Relaxed surfaces of SrSbRb (P4/nmm)

Miller indices refer to the conventional cell with roughly a = 5.6 Å, c = 8.6 Å. A slab's termination, or an adsorbate's site, needn't be the most stable one. Unless it was free, the lattice is the bulk crystal's, which may come from another functional.

A (001) slab (4 Rb, 4 Sb and 4 Sr atoms), relaxed in r2SCAN:
12
Lattice="5.6698 0 0 0 5.6698 0 0 0 30.9049" pbc="T T F"
Rb 4.252 4.252 8.074
Sb 1.417 1.417 9.417
Sr 4.252 1.417 11.171
Sr 1.417 4.252 11.171
Sb 4.252 4.252 12.89
Rb 1.417 1.417 14.351
Rb 4.252 4.252 16.554
Sb 1.417 1.417 18.015
Sr 4.252 1.417 19.734
Sr 1.417 4.252 19.734
Sb 4.252 4.252 21.488
Rb 1.417 1.417 22.831

A (103) slab (10 Rb, 10 Sb and 10 Sr atoms), relaxed in r2SCAN:
30
Lattice="5.6698 0 0 0 19.0596 0 0 0 28.0118" pbc="T T F"
Rb 1.417 1.468 8.011
Sr 4.252 7.503 8.079
Sb 4.252 4.274 8.216
Sb 1.417 8.536 9.525
Sr 1.417 5.192 9.571
Rb 4.252 11.036 10.099
Rb 1.417 15.529 10.532
Sb 4.252 18.363 10.685
Sr 4.252 2.605 10.973
Sr 1.417 0.131 12.251
Rb 4.252 6.438 12.339
Sb 1.417 3.435 12.496
Sb 4.252 13.355 12.936
Rb 1.417 9.86 13.035
Sr 4.252 16.66 13.505
Sr 1.417 14.039 14.507
Rb 4.252 1.78 14.977
Sb 1.417 17.344 15.075
Sb 4.252 8.205 15.516
Rb 1.417 5.202 15.673
Sr 4.252 11.509 15.761
Sr 1.417 9.034 17.039
Sb 1.417 12.336 17.326
Rb 4.252 15.171 17.48
Rb 1.417 0.604 17.913
Sr 4.252 6.448 18.44
Sb 4.252 3.103 18.487
Sb 1.417 7.365 19.796
Sr 1.417 4.137 19.933
Rb 4.252 10.172 20
